Relaxed structures from a DFT study of these cases:
- bis(ethylcyclopentadienyl)ruthenium adsorbed on a full inhibitor layer of butanoic acid (bound by nPrCOOH + NH2* → C4H7O2* + NH3; 4.3 per nm²) on amorphous Si3N4 with 4.3 NH2 and 4.3 NH per nm²
- the reaction N-H* + Ru(EtCp)2 → N-Ru(EtCp)* + EtCpH (Ru(EtCp)2 = bis(ethylcyclopentadienyl)ruthenium) at a full inhibitor layer of butanoic acid (bound by nPrCOOH + NH2* → C4H7O2* + NH3; 4.3 per nm²) on amorphous Si3N4 with 4.3 NH2 and 4.3 NH per nm²
- the reaction [C4H7O2]* + Ru(EtCp)2 → EtCp* + [C4H7O2]Ru(EtCp) (Ru(EtCp)2 = bis(ethylcyclopentadienyl)ruthenium) at a full inhibitor layer of butanoic acid (bound by nPrCOOH + NH2* → C4H7O2* + NH3; 4.3 per nm²) on amorphous Si3N4 with 4.3 NH2 and 4.3 NH per nm²
- bis(ethylcyclopentadienyl)ruthenium adsorbed on a full inhibitor layer of butanoic acid (bound by nPrCOOH + NH2* → C4H7O2* + NH3; 4.3 per nm²), less one molecule per cell, on amorphous Si3N4 with 4.3 NH2 and 4.3 NH per nm²
- the reaction N-H* + Ru(EtCp)2 → N-Ru(EtCp)* + EtCpH (Ru(EtCp)2 = bis(ethylcyclopentadienyl)ruthenium) at a full inhibitor layer of butanoic acid (bound by nPrCOOH + NH2* → C4H7O2* + NH3; 4.3 per nm²), less one molecule per cell, on amorphous Si3N4 with 4.3 NH2 and 4.3 NH per nm²
- the reaction [C4H7O2]* + Ru(EtCp)2 → EtCp* + [C4H7O2]Ru(EtCp) (Ru(EtCp)2 = bis(ethylcyclopentadienyl)ruthenium) at a full inhibitor layer of butanoic acid (bound by nPrCOOH + NH2* → C4H7O2* + NH3; 4.3 per nm²), less one molecule per cell, on amorphous Si3N4 with 4.3 NH2 and 4.3 NH per nm²

They can include metastable forms and reference structures, such as a clean host or a free molecule. Learned potentials proposed many of the starting structures, and made any amorphous part.

A slab (C30H66N42O8RuSi31), relaxed in r2SCAN+rVV10 with the first 39 atoms held:
178
Lattice="10.7284 0 0 0.5929 10.8538 0 0 0 30" pbc="T T F"
H 2.188 4.547 6
H 5.754 2.33 6.18
H 10.494 4.261 6.169
H 3.997 7.335 6.398
H 6.981 8.052 6.418
H 3.483 2.948 6.589
H 6.258 10.457 6.727
H 5.228 4.859 6.786
Si 1.007 4.577 6.898
H 1.956 8.568 7.009
H 10.335 1.802 7.178
N 3.734 6.919 7.282
Si 5.192 1.868 7.478
N 3.711 2.662 7.536
N 8.811 6.255 7.483
H 2.967 10.382 7.474
N 5.474 0.144 7.553
H 8.732 0.884 7.606
H 11.187 8.916 7.608
N 0.959 6.191 7.706
Si 7.428 7.49 7.714
N 8.138 0.096 7.828
Si 4.791 5.75 7.882
Si 2.231 7.385 7.867
N 10.335 8.554 8.019
N 1.193 3.546 8.275
Si 10.277 6.88 8.401
N 3.258 10.443 8.433
Si 10.619 2.415 8.501
N 6.178 6.616 8.522
Si 6.697 0.455 8.707
N 6.376 2.136 8.839
Si 2.889 3.427 8.774
Si 9.291 9.658 8.783
Si 8.696 4.95 8.914
N 7.897 8.588 8.904
N 9.094 3.269 8.985
N 3.942 4.813 9.137
N 2.371 7.853 9.543
Si 2.257 0.794 9.617
N 0.537 1.148 9.576
Si 3.477 9.263 9.641
Si 7.493 3.03 9.841
N 9.805 5.953 9.78
N 7.275 4.742 9.894
N 3.09 2.256 9.978
N 4.976 8.647 10.033
Si 6.635 8.921 10.034
Si 6.418 6.198 10.214
N 7.108 10.53 10.34
N 9.644 10.526 10.319
Si 3.937 5.085 10.828
N 3.399 10.559 10.819
Si 10.517 0.279 10.915
Si 1.971 7.065 11.099
N 7.028 7.59 11.088
N 5.007 6.289 11.239
N 2.309 5.337 11.274
Si 10.042 5.746 11.442
N 7.762 2.455 11.469
Si 8.426 10.329 11.515
Si 3.672 2.446 11.59
N 4.672 3.785 11.617
Si 4.706 7.943 11.642
N 0.949 9.696 11.635
N 11.111 7.057 11.721
N 10.527 4.107 11.811
N 3.032 7.993 12.141
N 4.74 1.246 12.155
N 10.469 1.368 12.299
Si 9.41 2.786 12.313
Si 1.45 4.222 12.309
Si 4.359 10.705 12.274
Si 10.637 8.558 12.419
N 8.958 8.846 12.359
Si 6.431 1.704 12.489
N 2.223 2.689 12.522
N 8.738 6.024 12.504
Si 7.932 7.496 12.5
H 4.901 4.089 12.561
N 5.263 9.28 12.626
Si 2.13 9.352 12.85
N 7.371 0.359 12.906
Si 1.283 1.411 13.215
H 8.519 5.273 13.158
N 2.912 10.834 13.334
H 5.57 9.196 13.588
H 7.758 10.618 13.709
O 6.246 2.725 13.82
N 8.988 3.34 13.879
O 1.343 4.936 13.853
O 7.058 7.441 13.926
N 0.865 8.732 13.871
O 3.562 4.937 14.177
H 8.273 2.891 14.428
H 9.757 3.653 14.46
H 1.001 7.954 14.5
C 2.442 5.187 14.573
O 0.954 2.002 14.721
H 4.303 7.291 14.748
H 9.499 0.464 14.875
C 5.608 2.3 14.945
O 5.122 1.201 15.049
C 7.301 8.073 15.097
O 7.392 9.276 15.176
H 9.103 6.072 15.295
H 3.091 8.376 15.436
H 5.346 4.289 15.582
H 0.737 10.544 15.589
C 3.88 7.66 15.683
C 10.136 0.477 15.771
C 0.14 1.781 15.782
H 1.275 6.441 15.836
C 2.15 5.788 15.919
C 5.663 3.34 16.023
H 6.745 6.311 16.145
C 7.465 7.127 16.245
H 4.642 8.225 16.225
H 7.388 0.826 16.297
H 6.725 3.461 16.272
C 8.891 6.548 16.258
H 9.601 7.376 16.367
C 3.348 6.506 16.528
O 10.796 2.629 16.637
H 1.819 4.954 16.552
H 2.885 0.222 16.665
H 4.147 5.776 16.679
C 9.328 0.213 17.032
H 3.795 3.123 17.048
H 9.647 10.007 17.049
C 8.07 1.063 17.117
H 8.331 2.123 17.082
H 7.28 7.665 17.176
H 2.005 8.878 17.224
C 4.86 2.978 17.262
H 8.367 4.713 17.277
H 10.069 5.12 17.4
C 9.065 5.545 17.389
H 4.979 1.909 17.462
H 3.068 6.871 17.52
C 2.358 0.021 17.59
H 9.964 0.397 17.901
C 2.182 9.706 17.892
H 7.535 0.885 18.051
H 6.49 9.823 18.078
H 5.209 4.864 18.303
H 8.874 6.011 18.358
H 0.631 7.319 18.395
H 5.223 7.443 18.355
C 5.283 3.788 18.48
C 2.308 0.874 18.736
H 6.323 3.573 18.744
H 2.781 1.84 18.826
C 5.962 9.477 18.958
C 5.282 8.225 19.097
C 1.659 9.823 19.22
H 4.666 3.554 19.35
Ru 3.847 9.849 19.285
C 0.844 7.434 19.461
H 5.925 1.252 19.553
H 1.858 7.072 19.641
C 1.521 0.226 19.737
H 10.412 9.228 19.696
C 0.709 8.887 19.899
H 10.874 6.795 20.003
C 5.804 10.215 20.178
C 4.697 8.182 20.401
C 5.823 0.693 20.486
H 1.296 0.615 20.72
H 4.127 7.364 20.816
H 6.843 0.533 20.859
H 0.849 8.966 20.98
H 4.017 1.678 21.149
C 5.018 9.406 21.064
C 5.04 1.52 21.498
H 5.51 2.493 21.651
H 4.712 9.678 22.063
H 4.988 1.022 22.467

A slab (C16H48N42O8Si31), relaxed in r2SCAN+rVV10 with the first 39 atoms held:
145
Lattice="10.7284 0 0 0.5929 10.8538 0 0 0 27.5" pbc="T T F"
H 2.188 4.547 6
H 5.754 2.33 6.18
H 10.494 4.261 6.169
H 3.997 7.335 6.398
H 6.981 8.052 6.417
H 3.483 2.948 6.589
H 6.258 10.457 6.727
H 5.228 4.859 6.786
Si 1.007 4.577 6.898
H 1.956 8.568 7.009
H 10.335 1.802 7.178
N 3.734 6.919 7.282
Si 5.192 1.868 7.478
N 3.711 2.662 7.536
N 8.811 6.255 7.483
H 2.967 10.382 7.474
N 5.474 0.144 7.553
H 8.732 0.884 7.605
H 11.187 8.916 7.608
N 0.959 6.191 7.706
Si 7.428 7.49 7.714
N 8.138 0.096 7.828
Si 4.791 5.75 7.882
Si 2.231 7.385 7.867
N 10.335 8.554 8.019
N 1.193 3.546 8.275
Si 10.277 6.88 8.401
N 3.258 10.443 8.433
Si 10.619 2.415 8.501
N 6.178 6.616 8.522
Si 6.697 0.455 8.707
N 6.376 2.136 8.839
Si 2.889 3.427 8.774
Si 9.291 9.658 8.783
Si 8.696 4.95 8.914
N 7.897 8.588 8.904
N 9.094 3.269 8.985
N 3.942 4.813 9.137
N 2.371 7.853 9.543
Si 2.259 0.795 9.616
N 0.541 1.151 9.575
Si 3.476 9.263 9.641
Si 7.49 3.031 9.845
N 9.803 5.954 9.782
N 7.274 4.742 9.894
N 3.091 2.258 9.979
N 4.976 8.65 10.035
Si 6.634 8.921 10.033
Si 6.415 6.198 10.213
N 7.11 10.529 10.338
N 9.649 10.532 10.311
Si 3.936 5.086 10.828
N 3.4 10.561 10.817
Si 10.521 0.28 10.91
Si 1.973 7.065 11.099
N 7.023 7.59 11.087
N 5.004 6.291 11.234
N 2.307 5.338 11.272
Si 10.04 5.747 11.446
N 7.754 2.462 11.479
Si 8.433 10.324 11.505
Si 3.676 2.449 11.589
N 4.67 3.793 11.632
Si 4.708 7.942 11.643
N 0.951 9.694 11.626
N 0.385 7.054 11.721
N 10.525 4.109 11.821
N 4.744 1.246 12.142
N 3.034 7.996 12.143
N 10.474 1.37 12.296
Si 9.409 2.784 12.317
Si 1.451 4.23 12.316
N 8.962 8.839 12.335
Si 4.361 10.708 12.269
Si 10.638 8.557 12.411
Si 6.438 1.688 12.502
N 2.23 2.697 12.526
N 8.74 6.029 12.514
Si 7.93 7.499 12.497
H 4.886 4.101 12.578
N 5.263 9.282 12.627
Si 2.128 9.356 12.847
N 7.393 0.348 12.898
Si 1.286 1.415 13.208
H 8.526 5.282 13.173
N 2.912 10.838 13.329
H 5.543 9.199 13.595
H 7.819 10.612 13.711
O 6.212 2.642 13.888
N 8.979 3.323 13.884
O 1.343 4.935 13.861
O 7.026 7.441 13.907
N 0.86 8.74 13.862
O 3.556 5.121 14.196
H 8.268 2.87 14.437
H 9.74 3.659 14.46
H 0.99 7.981 14.515
C 2.417 5.242 14.599
O 0.961 2.016 14.715
H 9.641 0.36 14.896
O 5.238 0.902 14.939
C 5.56 2.067 14.938
H 3.634 7.8 14.998
C 7.263 8.041 15.096
O 7.668 9.175 15.187
H 9.565 6.526 15.307
H 7.434 5.248 15.361
H 5.001 3.97 15.669
H 0.88 10.524 15.683
C 10.241 0.433 15.814
C 0.202 1.761 15.804
H 1.12 6.275 15.931
C 2.054 5.711 15.982
C 5.345 3.015 16.076
C 3.367 7.886 16.056
H 2.463 8.495 16.129
H 7.498 0.791 16.227
C 7.729 5.836 16.235
C 9.234 6.051 16.237
H 5.869 6.914 16.193
H 9.77 5.104 16.333
C 6.936 7.145 16.254
H 6.338 3.207 16.502
H 1.802 4.799 16.539
H 4.08 5.93 16.624
H 4.163 8.437 16.559
H 3.393 2.411 16.732
O 0.15 2.591 16.678
C 3.153 6.508 16.671
C 9.392 0.174 17.048
H 9.701 9.972 17.047
C 8.134 1.03 17.081
H 8.391 2.091 17.061
C 4.408 2.462 17.14
H 7.432 5.258 17.115
H 9.54 6.693 17.068
H 7.118 7.708 17.17
H 4.698 1.432 17.36
H 2.901 6.609 17.73
H 9.995 0.353 17.942
H 7.547 0.845 17.984
H 4.136 4.33 18.222
C 4.429 3.295 18.413
H 5.431 3.31 18.851
H 3.745 2.891 19.16

A slab (C16H48N42O8Si31), relaxed in r2SCAN+rVV10 with the first 39 atoms held:
145
Lattice="10.7284 0 0 0.5929 10.8538 0 0 0 27.5" pbc="T T F"
H 2.188 4.547 6
H 5.754 2.33 6.18
H 10.494 4.261 6.169
H 3.997 7.335 6.398
H 6.981 8.052 6.417
H 3.483 2.948 6.589
H 6.258 10.457 6.727
H 5.228 4.859 6.786
Si 1.007 4.577 6.898
H 1.956 8.568 7.009
H 10.335 1.802 7.178
N 3.734 6.919 7.282
Si 5.192 1.868 7.478
N 3.711 2.662 7.536
N 8.811 6.255 7.483
H 2.967 10.382 7.474
N 5.474 0.144 7.553
H 8.732 0.884 7.605
H 11.187 8.916 7.608
N 0.959 6.191 7.706
Si 7.428 7.49 7.714
N 8.138 0.096 7.828
Si 4.791 5.75 7.882
Si 2.231 7.385 7.867
N 10.335 8.554 8.019
N 1.193 3.546 8.275
Si 10.277 6.88 8.401
N 3.258 10.443 8.433
Si 10.619 2.415 8.501
N 6.178 6.616 8.522
Si 6.697 0.455 8.707
N 6.376 2.136 8.839
Si 2.889 3.427 8.774
Si 9.291 9.658 8.783
Si 8.696 4.95 8.914
N 7.897 8.588 8.904
N 9.094 3.269 8.985
N 3.942 4.813 9.137
N 2.371 7.853 9.543
Si 2.258 0.796 9.615
N 0.536 1.139 9.562
Si 3.481 9.262 9.639
Si 7.494 3.033 9.833
N 9.802 5.956 9.785
N 7.272 4.741 9.889
N 3.08 2.262 9.993
N 4.978 8.648 10.047
Si 6.64 8.912 10.04
Si 6.416 6.197 10.212
N 7.104 10.526 10.346
N 9.642 10.516 10.319
Si 3.931 5.09 10.829
N 3.405 10.562 10.812
Si 10.519 0.271 10.9
Si 1.96 7.068 11.1
N 7.057 7.574 11.072
N 5.005 6.295 11.235
N 2.295 5.339 11.264
N 7.769 2.461 11.456
Si 10.033 5.75 11.451
Si 8.424 10.327 11.517
Si 3.663 2.451 11.611
N 4.662 3.79 11.623
N 0.951 9.692 11.629
N 11.1 7.065 11.731
Si 4.687 7.942 11.654
N 10.521 4.11 11.813
N 4.74 1.254 12.188
N 3.017 7.99 12.152
N 10.477 1.368 12.269
Si 9.416 2.778 12.298
Si 1.443 4.233 12.319
Si 4.371 10.698 12.26
Si 10.631 8.569 12.427
N 8.946 8.851 12.382
Si 6.44 1.733 12.485
N 8.74 6.02 12.533
Si 7.924 7.485 12.506
N 2.216 2.697 12.557
H 4.9 4.101 12.563
N 5.255 9.269 12.644
N 7.392 0.39 12.896
Si 2.128 9.362 12.853
Si 1.271 1.39 13.192
H 8.54 5.281 13.205
N 2.932 10.836 13.319
H 5.345 9.115 13.65
H 7.779 10.702 13.724
O 6.25 2.788 13.784
N 9.02 3.287 13.894
O 1.325 4.956 13.854
O 6.962 7.481 13.862
N 0.85 8.786 13.884
O 3.548 5.156 14.035
H 9.847 3.535 14.425
H 8.437 2.685 14.455
C 2.441 5.339 14.493
H 0.979 8.052 14.566
O 0.782 1.698 14.747
C 5.845 2.312 14.988
H 9.104 8.532 15.027
C 7.042 8.094 15.062
O 5.734 1.128 15.209
H 3.405 7.74 15.316
O 6.061 8.605 15.543
H 4.689 3.938 15.587
C 8.394 8.053 15.713
C 1.599 1.876 15.82
C 2.197 6.026 15.806
H 1.205 6.488 15.805
H 8.707 7.002 15.764
O 2.296 2.851 15.937
H 6.388 4.141 15.895
C 5.573 3.411 15.965
C 3.308 7.017 16.133
H 4.26 6.481 16.151
H 2.346 0.091 16.583
H 2.151 5.231 16.56
H 0.599 0.201 16.674
C 1.517 0.769 16.83
H 10.565 9.149 16.988
H 8.109 9.759 16.966
C 8.444 8.725 17.074
H 4.628 2.104 17.358
C 5.351 2.921 17.385
C 3.086 7.745 17.446
H 2.162 8.33 17.428
H 3.913 8.43 17.643
H 7.727 8.244 17.744
C 9.847 8.674 17.662
H 6.28 2.498 17.779
H 10.177 7.643 17.819
H 3.881 4.402 17.938
C 1.647 1.267 18.267
H 2.534 1.899 18.344
C 4.848 4.036 18.29
H 5.538 4.884 18.305
H 3.018 7.045 18.284
H 0.791 1.909 18.496
H 9.895 9.188 18.623
H 3.211 10.373 19.101
H 1.452 10.315 19.181
C 1.724 0.124 19.267
H 4.722 3.691 19.318
H 1.757 0.498 20.292

A slab (C30H66N42O8RuSi31), relaxed in r2SCAN+rVV10 with the first 39 atoms held:
178
Lattice="10.7284 0 0 0.5929 10.8538 0 0 0 30" pbc="T T F"
H 2.188 4.547 6
H 5.754 2.33 6.18
H 10.494 4.261 6.169
H 3.997 7.335 6.398
H 6.981 8.052 6.417
H 3.483 2.948 6.589
H 6.258 10.457 6.727
H 5.228 4.859 6.786
Si 1.007 4.577 6.898
H 1.956 8.568 7.009
H 10.335 1.802 7.178
N 3.734 6.919 7.282
Si 5.192 1.868 7.478
N 3.711 2.662 7.536
N 8.811 6.255 7.483
H 2.967 10.382 7.474
N 5.474 0.144 7.553
H 8.732 0.884 7.606
H 11.187 8.916 7.608
N 0.959 6.191 7.706
Si 7.428 7.49 7.714
N 8.138 0.096 7.828
Si 4.791 5.75 7.882
Si 2.231 7.385 7.867
N 10.335 8.554 8.019
N 1.193 3.546 8.275
Si 10.277 6.88 8.401
N 3.258 10.443 8.433
Si 10.619 2.415 8.501
N 6.178 6.616 8.522
Si 6.697 0.455 8.707
N 6.376 2.136 8.839
Si 2.889 3.427 8.774
Si 9.291 9.658 8.783
Si 8.696 4.95 8.914
N 7.897 8.588 8.904
N 9.094 3.269 8.985
N 3.942 4.813 9.137
N 2.371 7.853 9.543
Si 2.263 0.797 9.618
N 0.542 1.142 9.562
Si 3.481 9.26 9.636
Si 7.493 3.032 9.847
N 9.795 5.962 9.786
N 7.272 4.742 9.887
N 3.075 2.27 10.006
N 4.978 8.637 10.023
Si 6.635 8.919 10.032
Si 6.419 6.195 10.211
N 7.104 10.53 10.339
N 9.643 10.528 10.309
Si 3.929 5.088 10.829
N 3.413 10.559 10.814
Si 10.517 0.279 10.894
Si 1.966 7.06 11.093
N 7.04 7.585 11.08
N 5.009 6.287 11.236
N 2.295 5.331 11.255
Si 10.038 5.734 11.445
N 7.747 2.482 11.482
Si 8.427 10.326 11.505
Si 3.658 2.452 11.63
Si 4.701 7.937 11.634
N 0.956 9.694 11.614
N 4.64 3.801 11.656
N 11.11 7.052 11.727
N 10.509 4.094 11.798
N 3.031 7.993 12.129
N 4.74 1.258 12.198
N 10.478 1.362 12.27
Si 1.425 4.227 12.302
N 8.968 8.851 12.349
Si 4.373 10.707 12.265
Si 9.405 2.759 12.381
Si 10.644 8.562 12.406
Si 6.453 1.729 12.514
N 8.733 6.016 12.514
Si 7.948 7.495 12.488
N 2.21 2.698 12.589
H 4.913 4.113 12.584
N 5.254 9.275 12.614
Si 2.14 9.355 12.825
N 7.368 0.354 12.878
Si 1.252 1.38 13.188
H 8.662 5.429 13.338
N 2.922 10.838 13.319
H 5.67 9.182 13.529
O 6.181 2.753 13.838
O 1.305 4.952 13.813
H 7.91 10.729 13.763
O 7.062 7.648 13.906
N 0.875 8.758 13.863
N 9.024 3.037 14.009
H 8.162 3.564 14.115
O 3.454 5.499 14.227
H 1.014 7.988 14.504
C 2.293 5.433 14.572
O 0.705 1.643 14.761
O 7.288 5.661 14.941
C 6.855 6.788 14.927
C 5.694 2.195 14.968
O 5.701 0.993 15.136
H 5 7.432 15.542
H 8.621 8.779 15.54
H 4.086 3.349 15.551
H 1.637 10.152 15.647
H 9.604 10.21 15.571
Ru 9.829 2.791 15.83
H 5.613 4.136 15.803
H 0.774 6.261 15.79
C 1.504 1.331 15.875
C 5.103 3.181 15.923
C 1.751 5.789 15.921
C 6.003 7.409 15.986
H 3.916 9.227 16.017
H 6.307 8.451 16.111
O 2.37 2.083 16.22
C 9.094 9.49 16.23
H 1.521 4.806 16.344
H 4.589 10.814 16.318
H 2.786 7.59 16.436
C 1.173 0.005 16.472
H 7.428 4.068 16.53
H 9.697 5.496 16.547
H 3.655 6.111 16.774
C 2.671 6.573 16.824
H 10.909 8.255 16.84
C 4.101 9.966 16.798
H 7.291 10.757 16.807
H 0.182 0.089 16.922
C 8.359 3.746 16.958
C 9.57 4.509 16.963
H 5.758 5.612 17.104
C 8.132 10.168 17.149
C 10.057 8.835 17.163
H 4.654 1.653 17.34
C 5.988 6.658 17.305
C 5.046 2.67 17.36
H 8.142 6.522 17.471
H 4.804 9.534 17.516
C 2.802 10.37 17.471
C 8.649 2.487 17.577
C 10.569 3.73 17.642
H 7.968 1.659 17.694
H 6.058 2.61 17.767
H 3.176 3.62 17.864
H 0.857 4.014 17.865
H 5.164 7.044 17.912
C 9.997 2.5 18.05
H 2.37 9.525 18.016
C 7.282 6.765 18.089
H 2.412 0.294 18.21
C 4.179 3.518 18.28
C 2.196 6.621 18.271
H 4.59 4.517 18.434
H 1.177 7.006 18.352
C 9.711 9.128 18.432
C 8.511 9.972 18.431
H 7.421 7.777 18.456
H 2.206 5.626 18.72
H 0.98 1.528 18.843
H 10.249 0.545 18.883
H 7.286 6.081 18.941
H 2.843 7.259 18.876
C 10.631 1.56 19.017
H 4.088 3.048 19.263
H 10.228 8.802 19.327
H 6.549 0.44 19.368
C 7.872 10.533 19.66
H 6.343 9.03 20.026
H 8.046 0.191 20.253
C 10.374 2.026 20.454
C 7.191 9.484 20.543
H 9.305 2.121 20.649
H 10.826 3.005 20.626
H 7.88 8.682 20.813
H 10.796 1.324 21.176
H 6.821 9.936 21.465

A slab (C23H56N42O8RuSi31), relaxed in r2SCAN+rVV10 with the first 39 atoms held:
161
Lattice="10.7284 0 0 0.5929 10.8538 0 0 0 30" pbc="T T F"
H 2.188 4.547 6
H 5.754 2.33 6.18
H 10.494 4.261 6.169
H 3.997 7.335 6.398
H 6.981 8.052 6.417
H 3.483 2.948 6.589
H 6.258 10.457 6.727
H 5.228 4.859 6.786
Si 1.007 4.577 6.898
H 1.956 8.568 7.009
H 10.335 1.802 7.178
N 3.734 6.919 7.282
Si 5.192 1.868 7.478
N 3.711 2.662 7.536
N 8.811 6.255 7.483
H 2.967 10.382 7.474
N 5.474 0.144 7.553
H 8.732 0.884 7.606
H 11.187 8.916 7.608
N 0.959 6.191 7.706
Si 7.428 7.49 7.714
N 8.138 0.096 7.828
Si 4.791 5.75 7.882
Si 2.231 7.385 7.867
N 10.335 8.554 8.019
N 1.193 3.546 8.275
Si 10.277 6.88 8.401
N 3.258 10.443 8.433
Si 10.619 2.415 8.501
N 6.178 6.616 8.522
Si 6.697 0.455 8.707
N 6.376 2.136 8.839
Si 2.889 3.427 8.774
Si 9.291 9.658 8.783
Si 8.696 4.95 8.914
N 7.897 8.588 8.904
N 9.094 3.269 8.985
N 3.942 4.813 9.137
N 2.371 7.853 9.543
Si 2.265 0.797 9.616
N 0.543 1.138 9.559
Si 3.487 9.26 9.635
Si 7.493 3.033 9.841
N 9.792 5.967 9.786
N 7.27 4.74 9.881
N 3.08 2.268 10.003
N 4.983 8.636 10.03
Si 6.643 8.914 10.041
Si 6.42 6.194 10.212
N 7.104 10.529 10.346
N 9.641 10.523 10.313
Si 3.927 5.094 10.827
N 3.424 10.562 10.809
Si 10.52 0.269 10.89
Si 1.961 7.068 11.101
N 7.058 7.574 11.082
N 5.009 6.291 11.234
N 2.296 5.34 11.266
Si 10.037 5.737 11.44
N 7.753 2.479 11.47
Si 8.425 10.326 11.516
Si 3.664 2.456 11.625
N 4.645 3.804 11.645
Si 4.694 7.936 11.639
N 0.963 9.686 11.604
N 11.106 7.054 11.744
N 10.52 4.096 11.78
N 3.028 7.998 12.136
N 4.748 1.266 12.207
N 10.486 1.361 12.261
Si 9.416 2.765 12.349
Si 1.428 4.231 12.306
Si 4.386 10.708 12.256
Si 10.643 8.572 12.423
N 8.967 8.855 12.364
Si 6.459 1.74 12.515
N 8.712 5.983 12.505
Si 7.957 7.488 12.494
N 2.217 2.703 12.578
H 4.917 4.117 12.573
N 5.267 9.273 12.609
Si 2.14 9.364 12.83
N 7.359 0.359 12.887
Si 1.264 1.383 13.168
N 2.937 10.843 13.308
H 8.877 5.539 13.404
H 5.606 9.15 13.553
O 6.206 2.799 13.816
O 1.275 4.937 13.83
H 7.987 10.78 13.796
O 7.02 7.569 13.893
N 0.866 8.81 13.869
N 9.032 3.056 13.97
H 8.148 3.544 14.052
O 3.422 5.498 14.205
C 2.261 5.468 14.556
H 0.945 8.118 14.598
O 0.745 1.66 14.747
C 5.753 2.347 15.009
C 7.516 7.379 15.132
O 5.76 1.169 15.293
O 8.647 6.999 15.338
H 4.231 3.672 15.43
H 5.792 4.357 15.705
H 0.739 6.381 15.721
H 2.328 10.281 15.749
C 1.637 1.493 15.82
Ru 9.791 2.72 15.784
C 5.209 3.448 15.869
C 1.745 5.974 15.871
H 5.619 7.058 15.955
H 2.793 7.847 15.984
H 6.145 8.718 15.987
O 2.455 2.333 16.062
C 6.486 7.693 16.176
H 7.688 4.465 16.418
C 1.463 0.175 16.502
H 1.59 5.069 16.474
C 2.666 6.941 16.588
H 0.396 0.031 16.667
H 4.222 0.099 16.732
H 3.656 6.489 16.661
C 8.424 3.83 16.884
H 7.456 1.795 17.037
H 10.15 5.23 17.102
H 4.228 9.324 17.077
C 8.306 2.439 17.21
C 9.754 4.237 17.242
C 5.039 3.103 17.342
H 4.526 2.145 17.414
H 8.874 8.539 17.371
C 4.294 10.341 17.471
C 6.967 7.545 17.61
H 3.256 4.282 17.676
H 7.398 6.549 17.749
C 2.306 0.024 17.764
C 9.525 2.008 17.844
H 6.012 2.984 17.817
C 10.414 3.121 17.85
H 1.182 7.813 17.913
H 7.562 9.614 17.87
H 9.96 10.732 17.92
C 2.141 7.289 17.973
C 7.984 8.612 17.997
C 4.254 4.162 18.1
H 4.759 5.132 18.066
H 0.702 3.111 18.222
H 2.374 0.992 18.269
H 6.096 7.607 18.271
H 4.908 10.308 18.375
H 2.839 7.925 18.519
H 2.387 10.2 18.45
C 9.67 0.709 18.566
H 1.984 6.382 18.563
H 10.714 0.546 18.836
H 8.291 8.508 19.038
H 4.145 3.888 19.151
H 7.754 0.811 19.586
C 8.81 0.695 19.833
H 9.523 10.609 20.376
H 9.089 1.514 20.499
